Relaxed surfaces of GeNbVTe4 (P21)

Miller indices refer to the conventional cell with roughly a = 7.5 Å, b = 7.8 Å, c = 6.4 Å, beta = 106.5°. A slab's termination, or an adsorbate's site, needn't be the most stable one. Unless it was free, the lattice is the bulk crystal's, which may come from another functional.

A (100) slab (4 Ge, 4 Nb, 16 Te and 4 V atoms), relaxed in r2SCAN+rVV10:
28
Lattice="6.4292 0 0 0 7.785 0 0 0 25.7118" pbc="T T F"
Te 0.76 0.928 7.393
Te 4.077 2.974 7.419
Te 1.347 4.819 7.389
Te 4.459 6.871 7.415
Ge 2.676 0 9.261
V 5.203 1.242 9.268
Nb 1.989 2.678 9.268
Ge 5.857 3.891 9.261
V 3.333 5.135 9.26
Nb 0.118 6.57 9.264
Te 0.762 0.929 11.143
Te 4.081 2.974 11.115
Te 1.347 4.823 11.132
Te 4.455 6.862 11.107
Te 5.034 0.93 14.58
Te 1.925 2.97 14.605
Te 5.618 4.822 14.569
Te 2.3 6.867 14.596
Nb 6.263 2.677 16.448
V 1.177 5.134 16.444
Nb 4.391 6.57 16.444
V 3.047 1.243 16.452
Ge 3.704 3.892 16.451
Ge 0.523 7.784 16.451
Te 5.033 0.926 18.323
Te 1.921 2.978 18.296
Te 5.621 4.821 18.319
Te 2.303 6.867 18.293
